Relaxed point defects in GeSi2O6 (C2/c)

Each is one defect in a periodic cell, named by the atoms that it adds and removes. Nearby atoms may have rearranged, and its site needn't be the most stable one. Unless it was free, the lattice is the bulk crystal's, which may come from another functional.

One interstitial Ge atom (Ge13O72Si24, charge +3, atomic moments summing to 0.9 μB), loosely relaxed in r2SCAN:
109
Lattice="1.7988 -8.4532 -4.9356 -1.0771 4.2266 -9.8736 11.148 0 -4.9309" pbc="T T T"
Ge 11.437 -3.302 -18.515
O 7.77 -4.107 -17.477
O 11.747 -3.657 -16.637
O 7.285 -1.877 -16.161
Si 7.717 -3.412 -16.036
Ge 10.479 -4.981 -15.907
O 9.296 -3.562 -15.433
O 6.799 -4.225 -15.012
O 3.965 -4.208 -14.627
O 8.65 0.12 -14.541
O 10.895 -4.896 -14.11
O 6.174 -0.621 -14.119
O 1.739 -2.319 -13.77
O 11.03 -2.305 -13.762
O 6.293 1.964 -13.761
Si 6.821 -4.99 -13.602
Si 2.155 -0.764 -13.596
Ge 4.913 0.796 -13.565
Ge 9.608 1.993 -13.589
Si 6.715 3.484 -13.645
Si 3.187 -5.014 -13.509
Ge 9.609 -3.4 -13.502
Si 7.703 -0.765 -13.511
O 8.237 -2.245 -13.356
O 8.393 3.462 -13.12
O 8.394 -4.836 -13.002
O 3.708 -0.642 -12.999
O 5.885 -4.223 -12.552
O 10.599 0.062 -12.604
O 1.199 -0.035 -12.534
O 7.811 0.094 -12.16
O 3.116 -4.255 -12.121
O 9.986 -3.586 -11.653
O 5.293 0.634 -11.674
O 9.999 2.187 -11.515
O 10.169 -6.141 -11.273
O 5.459 -1.942 -11.315
O 0.785 2.278 -11.313
Ge 8.727 -5.046 -11.096
Si 2.196 -3.465 -11.077
Si 5.915 -3.465 -11.14
Si 11.561 -3.455 -11.073
Ge 4.058 -0.824 -11.104
Si 10.619 0.695 -11.109
Si 1.256 0.75 -11.142
Si 6.841 0.799 -11.072
O 7.348 -6.186 -10.919
O 2.633 -1.945 -10.919
O 7.302 2.332 -10.911
O 7.49 -3.603 -10.55
O 12.2 -7.869 -10.516
O 2.809 0.616 -10.543
O 4.994 -4.235 -10.08
O 9.664 -0.065 -10.1
O 0.299 0.024 -10.058
O 2.19 -4.242 -9.689
O 6.913 0.027 -9.679
O 11.571 -4.177 -9.643
O 9.069 -4.859 -9.199
O 4.416 -0.634 -9.218
O -0.282 3.449 -9.115
O 4.598 -6.514 -8.849
O 4.579 1.941 -8.847
Si 5.028 -4.983 -8.672
Ge 7.804 -3.43 -8.659
O 9.24 -2.314 -8.744
Si 0.406 -0.814 -8.692
Si 9.678 -0.786 -8.669
Ge 3.205 0.788 -8.652
Si 1.323 -5.011 -8.585
Si 10.63 -4.975 -8.628
Si 5.988 -0.763 -8.626
O 1.762 -6.549 -8.506
O 11.078 -6.516 -8.452
O 6.435 -2.286 -8.474
O 1.793 1.915 -8.433
O 6.594 -4.851 -8.065
O 1.941 -0.657 -8.096
O 4.084 -4.245 -7.611
O 8.812 0.033 -7.605
O 1.327 -4.276 -7.176
O 10.664 -4.27 -7.181
O 6.019 -0.02 -7.214
O 3.512 -7.818 -6.773
O 8.152 -3.566 -6.723
O 3.524 0.601 -6.749
O 3.673 -1.971 -6.362
Si 5.095 -7.695 -6.17
Ge 6.903 -5.022 -6.163
Si 4.11 -3.496 -6.2
Si 9.697 -3.508 -6.187
Ge 2.303 -0.835 -6.203
Si 5.096 0.743 -6.151
Si 8.809 0.789 -6.204
O 5.54 -6.181 -5.987
O 0.856 -1.918 -6.033
O 10.317 -2.018 -5.769
O 5.675 -3.618 -5.599
O 1.02 0.65 -5.637
O 7.88 -0.009 -5.173
O 3.186 -4.273 -5.142
O 5.122 -0.022 -4.741
O 2.6 -0.622 -4.298
Ge 1.411 0.831 -3.764
Si 4.17 -0.781 -3.697
O 4.589 -2.312 -3.516
O 0.105 -0.672 -3.166
O 4.204 -0.034 -2.281
Ge 0.521 -0.766 -1.368

One interstitial Ge atom (Ge13O72Si24, charge +1, atomic moments summing to 0.9 μB), loosely relaxed in r2SCAN:
109
Lattice="1.7988 -8.4532 -4.9356 -1.0771 4.2266 -9.8736 11.148 0 -4.9309" pbc="T T T"
Ge 11.452 -3.313 -18.54
O 7.809 -4.161 -17.44
O 7.202 -1.932 -16.21
Si 7.693 -3.436 -16.015
Ge 10.399 -5.029 -15.794
O 9.201 -3.5 -15.309
O 6.758 -4.238 -14.991
O 8.641 -0.068 -14.674
O 4.038 -4.211 -14.639
O 6.17 -0.617 -14.125
O 10.826 -4.917 -13.954
O 1.711 -2.243 -13.934
O 11.068 -2.355 -13.765
O 6.327 1.989 -13.779
Si 6.793 3.516 -13.662
Si 6.81 -5.001 -13.586
Si 2.143 -0.735 -13.624
Ge 4.947 0.82 -13.576
Si 3.175 -4.976 -13.548
Ge 9.595 -3.375 -13.464
Si 7.721 -0.76 -13.54
Ge 9.636 1.934 -13.444
O 8.436 3.55 -13.282
O 8.212 -2.231 -13.216
O 8.363 -4.822 -12.965
O 3.702 -0.619 -13.023
O 5.863 -4.258 -12.529
O 10.619 -0.15 -12.488
O 1.204 -0.054 -12.515
O 7.816 0.167 -12.217
O 3.155 -4.225 -12.148
O 0.693 -3.46 -11.817
O 5.294 0.605 -11.685
O 9.994 -3.574 -11.619
O 10.157 2.133 -11.455
O 10.164 -6.133 -11.305
O 5.458 -1.954 -11.335
O 0.763 2.25 -11.309
Ge 8.731 -5.042 -11.092
Si 5.898 -3.475 -11.134
Si 11.584 -3.465 -11.071
Si 2.186 -3.437 -11.131
Ge 4.064 -0.818 -11.127
Si 10.661 0.638 -11.087
Si 1.24 0.733 -11.123
Si 6.837 0.756 -11.067
O 7.349 -6.184 -10.912
O 2.686 -1.941 -10.893
O 7.188 2.278 -10.77
O 12.18 -7.848 -10.575
O 7.467 -3.609 -10.536
O 2.807 0.626 -10.541
O 4.97 -4.233 -10.069
O 9.672 -0.057 -10.061
O 0.319 -0.019 -10.029
O 2.118 -4.228 -9.735
O 11.585 -4.195 -9.652
O 6.929 -0.111 -9.729
O 9.067 -4.862 -9.211
O 4.419 -0.628 -9.231
O -0.232 3.578 -9.21
O 4.573 -6.515 -8.835
O 9.216 -2.31 -8.787
O 4.575 1.928 -8.842
Si 5.008 -4.988 -8.664
Ge 7.8 -3.437 -8.653
Si 0.416 -0.857 -8.664
Ge 3.182 0.795 -8.653
Si 1.295 -4.995 -8.592
Si 10.635 -4.995 -8.648
Si 5.974 -0.795 -8.632
Si 9.676 -0.793 -8.644
O 1.775 -6.525 -8.497
O 11.07 -6.524 -8.517
O 6.403 -2.318 -8.431
O 1.775 1.939 -8.446
O 6.573 -4.868 -8.075
O 1.96 -0.653 -8.08
O 4.079 -4.228 -7.602
O 8.771 0.025 -7.613
O 1.37 -4.257 -7.177
O 10.67 -4.286 -7.218
O 6.011 -0.004 -7.245
O 3.52 -7.851 -6.765
O 8.154 -3.601 -6.755
O 3.525 0.629 -6.745
O 3.725 -1.916 -6.399
Si 5.089 -7.676 -6.168
Ge 6.894 -5.023 -6.172
Si 9.715 -3.514 -6.211
Si 4.128 -3.447 -6.208
Ge 2.321 -0.822 -6.173
Si 5.102 0.75 -6.163
Si 8.798 0.792 -6.212
O 5.493 -6.147 -5.978
O 10.236 -1.997 -5.964
O 0.916 -1.947 -5.989
O 5.69 -3.59 -5.61
O 1.062 0.597 -5.597
O 7.807 0.049 -5.192
O 3.185 -4.129 -5.113
O 5.128 -0.009 -4.752
O 2.634 -0.636 -4.268
Si 4.2 -0.755 -3.681
Ge 1.392 0.809 -3.719
O 4.643 -2.274 -3.481
O 0.11 -0.654 -3.156
O 4.234 0.028 -2.286
Ge 0.478 -0.8 -1.315

O in place of one Si atom (Ge12O73Si23, charge +2), loosely relaxed in r2SCAN:
108
Lattice="1.7988 -8.4532 -4.9356 -1.0771 4.2266 -9.8736 11.148 0 -4.9309" pbc="T T T"
Ge 11.157 -3.407 -18.421
O 7.655 -4.216 -17.458
O 11.722 -3.578 -16.593
O 7.276 -1.951 -16.208
Ge 10.496 -5.056 -15.962
Si 7.696 -3.483 -16.034
O 9.269 -3.627 -15.455
O 6.783 -4.272 -14.982
O 4.129 -4.164 -14.585
O 8.709 -0.008 -14.627
O 6.192 -0.612 -14.157
O 10.867 -4.855 -14.094
O 1.761 -3.195 -13.963
O 6.399 1.962 -13.798
O 10.979 -2.266 -13.731
Si 6.811 -5.043 -13.582
Ge 9.597 -3.42 -13.552
Si 7.77 -0.776 -13.575
Ge 5.013 0.87 -13.624
Si 6.757 3.5 -13.609
Si 3.328 -4.964 -13.471
O 2.296 -0.607 -13.538
O 8.182 -2.308 -13.405
O 3.708 -0.646 -13.134
O 8.361 -4.872 -12.983
O 8.33 3.606 -12.995
O 10.616 0.138 -12.631
O 5.828 -4.353 -12.497
O 7.801 -0.021 -12.167
O 3.147 -4.321 -12.03
O 9.935 -3.578 -11.67
O 5.286 0.559 -11.733
O 5.381 -2.008 -11.393
O 10.122 -6.13 -11.264
O 0.733 2.269 -11.277
O 10.119 2.33 -11.297
Si 10.595 0.803 -11.172
Ge 8.7 -5.023 -11.093
Si 5.867 -3.519 -11.118
Si 2.155 -3.449 -11.102
Si 11.494 -3.399 -11.099
O 2.587 -1.897 -11.097
Ge 4.056 -0.851 -11.054
Si 6.866 0.726 -11.108
Si 1.313 0.785 -11.139
O 7.327 -6.187 -10.876
O 7.303 2.253 -10.919
O 2.863 0.619 -10.565
O 12.088 -7.838 -10.496
O 7.44 -3.603 -10.542
O 0.409 -0.132 -10.192
O 9.659 0.019 -10.127
O 4.952 -4.196 -9.989
O 11.564 -4.121 -9.676
O 6.873 -0.041 -9.707
O 2.173 -4.078 -9.636
O 9.06 -4.8 -9.19
O 4.396 -0.696 -9.195
O -0.072 3.74 -9.238
O 4.594 -6.53 -8.829
O 9.19 -2.241 -8.84
O 4.584 1.877 -8.836
Si 0.346 -0.761 -8.705
Si 9.649 -0.718 -8.71
Si 5.01 -5.002 -8.609
Si 1.304 -4.933 -8.59
Si 10.624 -4.84 -8.617
Ge 7.813 -3.401 -8.638
Si 5.978 -0.778 -8.605
Ge 3.188 0.75 -8.618
O 1.799 -6.448 -8.451
O 1.813 1.931 -8.495
O 11.072 -6.363 -8.371
O 6.408 -2.299 -8.422
O 1.917 -0.646 -8.09
O 11.223 -0.592 -8.102
O 6.581 -4.841 -8.048
O 8.748 0.062 -7.633
O 4.04 -4.319 -7.501
O 1.324 -4.197 -7.163
O 10.718 -4.08 -7.218
O 5.996 -0.013 -7.206
O 3.509 -7.84 -6.747
O 8.191 -3.582 -6.73
O 3.513 0.562 -6.734
Si 5.094 -7.698 -6.159
Ge 6.961 -5.049 -6.185
O 3.506 -2.08 -6.225
Ge 2.209 -0.803 -6.161
Si 8.747 0.79 -6.213
Si 4.116 -3.528 -6.12
Si 9.75 -3.412 -6.124
Si 5.079 0.747 -6.129
O 5.559 -6.179 -6.031
O 0.754 -1.859 -6.023
O 10.224 -1.895 -5.875
O 5.675 -3.601 -5.596
O 1.009 0.674 -5.624
O 7.822 0.043 -5.131
O 3.208 -4.608 -5.045
O 5.089 -0.037 -4.738
O 2.572 -0.633 -4.271
Si 4.143 -0.794 -3.692
Ge 1.363 0.842 -3.732
O 4.641 -2.317 -3.553
O 2.454 -3.691 -2.938
O 4.176 -0.089 -2.26
Ge 0.424 -0.759 -1.33

O in place of one Si atom (Ge12O73Si23, charge -2), loosely relaxed in r2SCAN:
108
Lattice="1.7988 -8.4532 -4.9356 -1.0771 4.2266 -9.8736 11.148 0 -4.9309" pbc="T T T"
Ge 11.352 -3.475 -18.505
O 7.703 -4.201 -17.479
O 11.763 -3.652 -16.576
O 7.232 -1.925 -16.277
Si 7.729 -3.434 -16.064
Ge 10.529 -5.04 -16.006
O 9.287 -3.606 -15.477
O 6.751 -4.181 -15.036
O 4.01 -4.215 -14.615
O 8.662 0.104 -14.562
O 6.209 -0.646 -14.165
O 10.865 -4.911 -14.138
O 11.067 -2.323 -13.821
O 6.3 1.908 -13.738
Si 3.096 -5.01 -13.564
Si 6.795 -4.947 -13.627
O 1.715 -2.385 -13.573
Si 7.754 -0.758 -13.556
Si 6.79 3.416 -13.586
Ge 9.644 -3.427 -13.492
O 8.235 -2.27 -13.481
Ge 4.868 0.768 -13.497
O 8.353 -4.9 -13.094
O 3.807 -0.581 -12.957
O 8.37 3.567 -13.007
O 5.894 -4.152 -12.553
O 10.57 -0.086 -12.495
O 0.888 -0.668 -12.2
O 3.083 -4.315 -12.131
O 7.768 -0.057 -12.118
O 9.875 -3.598 -11.71
O 5.315 0.721 -11.577
O 0.73 2.106 -11.509
O 10.099 2.227 -11.323
O 10.117 -6.202 -11.249
Ge 8.8 -4.951 -11.154
O 5.503 -1.913 -11.217
Ge 4.048 -0.823 -11.201
Si 1.187 0.598 -11.173
Si 2.193 -3.503 -11.06
Si 5.919 -3.444 -11.115
Si 10.586 0.724 -11.123
Si 6.873 0.758 -11.059
O 7.352 -6.063 -10.97
O 7.35 2.277 -10.928
O 2.763 -2.047 -10.793
O 2.755 0.579 -10.606
O 12.164 -7.851 -10.535
O 7.455 -3.55 -10.498
O 4.981 -4.262 -10.094
O 9.677 -0.065 -10.07
O 0.265 0.052 -9.98
O 2.194 -4.297 -9.658
O 11.534 -4.061 -9.57
O 6.941 0.015 -9.64
O -0.248 3.553 -9.264
O 9.063 -4.84 -9.207
O 4.409 -0.569 -9.227
O 4.493 2.006 -8.904
O 4.483 -6.453 -8.764
O 9.198 -2.292 -8.757
Ge 3.159 0.817 -8.724
Si 1.258 -5.062 -8.601
Si 10.626 -4.965 -8.619
Si 4.979 -4.938 -8.645
Ge 7.795 -3.418 -8.634
Si 0.361 -0.814 -8.637
Si 9.683 -0.784 -8.647
Si 5.958 -0.731 -8.613
O 1.714 -6.593 -8.471
O 11.08 -6.504 -8.512
O 1.751 1.928 -8.504
O 6.408 -2.252 -8.388
O 6.548 -4.838 -8.057
O 1.944 -0.604 -8.102
O 4.091 -4.085 -7.619
O 8.789 0.033 -7.604
O 1.25 -4.424 -7.156
O 10.575 -4.303 -7.162
O 6.001 0.08 -7.225
O 3.505 0.773 -6.773
O 3.509 -7.893 -6.747
O 8.122 -3.576 -6.71
O 3.901 -1.689 -6.48
Si 4.134 -3.268 -6.231
Ge 2.37 -0.709 -6.226
Si 8.789 0.746 -6.174
Si 5.081 0.878 -6.183
Si 5.071 -7.681 -6.148
Ge 6.899 -5.022 -6.141
Si 9.693 -3.461 -6.137
O 1.08 -1.959 -6.078
O 5.496 -6.159 -6
O 10.199 -1.947 -6.011
Si 1.304 -3.539 -5.825
O 5.609 -3.62 -5.558
O 1.016 0.635 -5.619
O 2.863 -3.706 -5.358
O 7.885 -0.096 -5.145
O 5.092 0.187 -4.734
O 2.645 -0.562 -4.304
O 2.468 -5.253 -3.682
Si 4.212 -0.679 -3.707
Ge 1.35 0.786 -3.722
O 4.648 -2.19 -3.575
O 0.121 -0.67 -3.165
O 4.204 0.019 -2.27
Ge 0.491 -0.883 -1.28

O in place of one Si atom (Ge12O73Si23, charge -4), loosely relaxed in r2SCAN:
108
Lattice="1.7988 -8.4532 -4.9356 -1.0771 4.2266 -9.8736 11.148 0 -4.9309" pbc="T T T"
Ge 11.498 -3.553 -18.537
O 7.684 -4.156 -17.463
O 7.27 -1.891 -16.21
Ge 10.513 -5.011 -15.995
Si 7.715 -3.409 -16.036
O 9.284 -3.587 -15.465
O 6.748 -4.19 -15.028
O 3.983 -4.294 -14.593
O 8.643 0.142 -14.545
O 6.189 -0.587 -14.151
O 10.855 -4.902 -14.129
O 11.034 -2.347 -13.769
O 6.301 1.961 -13.716
Si 3.048 -5.072 -13.559
Si 6.784 -4.955 -13.617
O 1.954 -2.677 -13.606
Si 6.785 3.468 -13.562
O 8.217 -2.231 -13.462
Si 7.724 -0.724 -13.548
Ge 4.827 0.872 -13.484
Ge 9.587 -3.438 -13.441
O 8.34 -4.875 -13.107
O 3.729 -0.469 -13
O 8.362 3.605 -12.987
O 5.831 -4.181 -12.566
O 0.899 -0.314 -12.454
O 10.55 -0.087 -12.491
O 3.065 -4.511 -12.051
O 7.744 -0.03 -12.101
O 9.866 -3.599 -11.677
O 0.657 -3.665 -11.637
O 5.29 0.744 -11.566
O 0.696 2.116 -11.45
O 10.123 -6.193 -11.268
O 5.431 -1.898 -11.319
Ge 3.996 -0.806 -11.268
O 10.064 2.236 -11.338
Si 5.875 -3.422 -11.15
Si 1.143 0.608 -11.162
O 7.329 -6.052 -11.065
Si 2.225 -3.562 -11.055
Si 10.546 0.734 -11.124
Ge 8.83 -4.938 -11.002
Si 6.842 0.778 -11.041
O 2.737 -2.069 -10.888
O 7.336 2.291 -10.908
O 7.399 -3.455 -10.59
O 2.719 0.538 -10.611
O 12.164 -7.885 -10.534
O 4.945 -4.186 -10.07
O 9.611 -0.024 -10.074
O 0.272 -0.036 -9.978
O 2.189 -4.26 -9.603
O 6.888 0.037 -9.619
O 11.561 -4.071 -9.541
O -0.303 3.353 -9.28
O 8.895 -4.837 -9.204
O 4.383 -0.595 -9.228
O 4.484 1.991 -8.913
O 4.385 -6.387 -8.807
O 9.141 -2.263 -8.788
Ge 7.805 -3.471 -8.719
Si 9.627 -0.776 -8.662
Ge 3.156 0.793 -8.723
Si 1.237 -5.053 -8.577
Si 4.941 -4.902 -8.629
Si 0.351 -0.845 -8.605
Si 5.931 -0.754 -8.591
O 1.659 -6.595 -8.494
O 1.726 1.859 -8.519
O 11.406 -6.44 -8.413
O 6.411 -2.262 -8.409
Si 11.668 -4.876 -8.166
O 11.212 -0.713 -8.157
O 1.934 -0.637 -8.084
O 6.494 -4.81 -8.048
O 4.061 -4.068 -7.574
O 8.766 0.042 -7.587
O 5.95 0.022 -7.18
O 5.803 -8.24 -7.102
O 1.266 -4.424 -7.126
O 10.621 -4.317 -7.103
O 3.48 0.763 -6.762
O 8.118 -3.578 -6.72
O 3.871 -1.698 -6.45
Si 9.676 -3.475 -6.15
Si 4.124 -3.269 -6.178
Ge 2.361 -0.713 -6.197
Si 8.794 0.769 -6.162
Si 5.057 0.891 -6.158
Ge 6.933 -4.981 -6.15
O 1.083 -1.976 -6.054
O 10.13 -1.945 -6.063
O 5.558 -6.065 -6.019
Si 4.774 -7.463 -5.927
Si 1.342 -3.549 -5.786
O 0.972 0.63 -5.633
O 5.611 -3.521 -5.52
O 2.878 -3.72 -5.27
O 7.874 -0.03 -5.111
O 3.473 -6.502 -5.046
O 5.031 0.285 -4.67
O 2.631 -0.524 -4.297
Ge 1.309 0.782 -3.742
Si 4.164 -0.524 -3.556
O 4.679 -2.024 -3.448
O 1.617 0.467 -1.93
Ge 0.444 -0.908 -1.326

O in place of one Si atom (Ge12O73Si23, charge +1, atomic moments summing to 0.9 μB), loosely relaxed in r2SCAN:
108
Lattice="1.7988 -8.4532 -4.9356 -1.0771 4.2266 -9.8736 11.148 0 -4.9309" pbc="T T T"
Ge 11.154 -3.384 -18.408
O 7.657 -4.211 -17.454
O 11.72 -3.591 -16.586
O 7.306 -1.928 -16.231
Ge 10.514 -5.054 -15.965
Si 7.709 -3.461 -16.039
O 9.279 -3.624 -15.457
O 6.788 -4.236 -14.983
O 4.121 -4.173 -14.584
O 8.721 0.041 -14.615
O 6.24 -0.608 -14.176
O 10.874 -4.864 -14.098
O 1.754 -3.155 -13.937
O 6.35 1.954 -13.787
O 11.003 -2.28 -13.737
Si 6.803 -5.016 -13.586
Ge 9.611 -3.417 -13.555
Si 7.794 -0.754 -13.573
O 2.387 -0.635 -13.636
Ge 4.978 0.812 -13.603
Si 6.743 3.48 -13.602
Si 3.297 -4.972 -13.485
O 8.218 -2.283 -13.409
O 3.897 -0.728 -13.136
O 8.36 -4.861 -12.989
O 8.324 3.614 -12.997
O 10.595 0.083 -12.585
O 5.851 -4.289 -12.508
O 7.802 -0.016 -12.155
O 3.15 -4.315 -12.046
O 9.94 -3.586 -11.679
O 5.304 0.615 -11.696
O 10.104 -6.14 -11.265
O 5.419 -1.967 -11.322
O 10.125 2.315 -11.308
Ge 4.031 -0.818 -11.15
Si 1.228 0.807 -11.152
Si 10.6 0.792 -11.152
Ge 8.693 -5.027 -11.091
Si 5.881 -3.485 -11.116
Si 2.166 -3.448 -11.108
Si 11.504 -3.413 -11.111
O 2.603 -1.911 -11.072
Si 6.871 0.745 -11.098
O 0.732 2.339 -11.11
O 7.324 -6.2 -10.882
O 7.321 2.269 -10.919
O 2.81 0.626 -10.599
O 12.082 -7.817 -10.482
O 7.456 -3.604 -10.544
O 0.359 -0.079 -10.127
O 9.663 0.028 -10.097
O 4.974 -4.219 -10.019
O 11.548 -4.159 -9.708
O 2.184 -4.11 -9.655
O 6.886 -0.004 -9.687
O 9.061 -4.793 -9.188
O 4.385 -0.656 -9.239
O -0.103 3.775 -9.209
O 4.608 -6.532 -8.841
O 9.19 -2.232 -8.839
O 4.557 1.912 -8.84
Si 0.342 -0.766 -8.685
Si 9.658 -0.717 -8.686
Ge 3.174 0.755 -8.661
Si 5.027 -5.003 -8.627
Si 1.313 -4.946 -8.601
Si 10.632 -4.837 -8.609
Ge 7.816 -3.392 -8.636
Si 5.957 -0.77 -8.632
O 1.805 -6.46 -8.457
O 6.403 -2.29 -8.455
O 1.808 1.931 -8.452
O 11.043 -6.368 -8.348
O 6.597 -4.833 -8.059
O 1.917 -0.65 -8.091
O 8.754 0.064 -7.616
O 4.065 -4.295 -7.545
O 1.328 -4.204 -7.182
O 10.683 -4.059 -7.221
O 5.981 -0.028 -7.217
O 3.51 -7.816 -6.746
O 8.179 -3.559 -6.727
O 3.51 0.549 -6.747
Si 5.102 -7.712 -6.163
Ge 6.973 -5.041 -6.181
O 3.516 -2.098 -6.231
Ge 2.224 -0.82 -6.171
Si 8.741 0.787 -6.196
O 5.607 -6.208 -6.058
Si 4.113 -3.56 -6.127
Si 9.736 -3.382 -6.121
Si 5.068 0.733 -6.136
O 0.769 -1.878 -6.019
O 10.194 -1.86 -5.892
O 5.685 -3.618 -5.605
O 1.015 0.661 -5.62
O 3.315 -4.709 -5.129
O 7.815 0.029 -5.124
O 5.076 -0.052 -4.741
O 2.569 -0.638 -4.275
Si 4.137 -0.83 -3.695
Ge 1.38 0.84 -3.733
O 4.604 -2.355 -3.557
O 0.085 -0.593 -3.153
O 2.109 -3.853 -2.829
O 4.166 -0.125 -2.262
Ge 0.429 -0.742 -1.306

O in place of one Si atom (Ge12O73Si23, charge -1, atomic moments summing to 0.9 μB), loosely relaxed in r2SCAN:
108
Lattice="1.7988 -8.4532 -4.9356 -1.0771 4.2266 -9.8736 11.148 0 -4.9309" pbc="T T T"
Ge 11.315 -3.489 -18.487
O 7.693 -4.199 -17.478
O 11.777 -3.633 -16.621
O 7.254 -1.921 -16.274
Si 7.733 -3.435 -16.063
Ge 10.51 -5.055 -16.001
O 9.294 -3.613 -15.478
O 6.752 -4.182 -15.038
O 4.011 -4.203 -14.622
O 8.661 0.091 -14.576
O 6.199 -0.638 -14.17
O 10.861 -4.913 -14.147
O 11.06 -2.334 -13.803
O 1.677 -2.245 -13.687
O 6.292 1.912 -13.743
Si 3.102 -4.986 -13.565
Si 6.793 -4.954 -13.635
Si 7.752 -0.764 -13.566
Si 6.774 3.419 -13.586
Ge 9.632 -3.432 -13.479
O 8.226 -2.277 -13.484
Ge 4.878 0.769 -13.521
O 1.648 -0.918 -13.377
O 8.348 -4.915 -13.099
O 3.831 -0.635 -12.969
O 8.358 3.561 -13.002
O 5.889 -4.176 -12.552
O 10.559 -0.079 -12.49
O 0.892 -0.661 -12.194
O 3.102 -4.271 -12.143
O 7.764 -0.06 -12.129
O 9.863 -3.605 -11.699
O 5.303 0.694 -11.596
O 0.714 2.13 -11.471
O 10.104 2.247 -11.332
O 10.113 -6.194 -11.234
Ge 8.788 -4.956 -11.157
O 5.487 -1.931 -11.232
Ge 4.064 -0.821 -11.17
Si 2.197 -3.496 -11.063
Si 5.917 -3.459 -11.119
Si 1.178 0.649 -11.103
Si 6.868 0.746 -11.07
Si 10.58 0.737 -11.121
O 7.351 -6.079 -10.941
O 7.333 2.265 -10.932
O 2.721 -2.013 -10.846
O 2.748 0.582 -10.609
O 12.154 -7.824 -10.515
O 7.45 -3.557 -10.498
O 4.974 -4.266 -10.097
O 9.667 -0.04 -10.065
O 0.248 0.018 -9.981
O 2.187 -4.276 -9.666
O 6.921 0.005 -9.652
O 11.619 -4.163 -9.561
O 9.071 -4.823 -9.207
O 4.395 -0.576 -9.229
O -0.252 3.642 -9.247
O 4.483 1.999 -8.917
O 4.509 -6.473 -8.78
O 9.201 -2.28 -8.763
Si 4.994 -4.955 -8.655
Ge 3.153 0.824 -8.696
Si 1.255 -5.06 -8.616
Si 10.616 -4.967 -8.614
Ge 7.797 -3.406 -8.64
Si 0.345 -0.829 -8.616
Si 9.677 -0.771 -8.65
Si 5.954 -0.735 -8.609
O 1.725 -6.585 -8.492
O 11.074 -6.505 -8.454
O 1.726 1.937 -8.525
O 6.403 -2.254 -8.387
O 6.562 -4.837 -8.064
O 1.932 -0.596 -8.098
O 4.098 -4.107 -7.633
O 8.79 0.041 -7.596
O 1.249 -4.42 -7.174
O 10.613 -4.256 -7.174
O 5.993 0.082 -7.231
O 3.507 -7.884 -6.75
O 3.497 0.758 -6.765
O 8.133 -3.575 -6.719
O 3.883 -1.712 -6.489
Si 4.143 -3.286 -6.253
Si 5.079 -7.682 -6.162
Ge 6.915 -5.03 -6.157
Ge 2.357 -0.731 -6.217
Si 8.775 0.756 -6.17
Si 5.08 0.865 -6.173
Si 9.699 -3.446 -6.138
O 1.079 -1.989 -6.055
O 5.511 -6.162 -6.015
O 10.199 -1.93 -5.98
Si 1.329 -3.57 -5.829
O 5.615 -3.626 -5.565
O 1.013 0.623 -5.625
O 2.884 -3.759 -5.376
O 7.879 -0.089 -5.14
O 5.092 0.134 -4.743
O 2.639 -0.58 -4.3
Si 4.205 -0.711 -3.706
Ge 1.356 0.79 -3.733
O 4.621 -2.234 -3.557
O 0.115 -0.659 -3.158
O 4.199 -0.007 -2.275
Ge 0.468 -0.845 -1.279
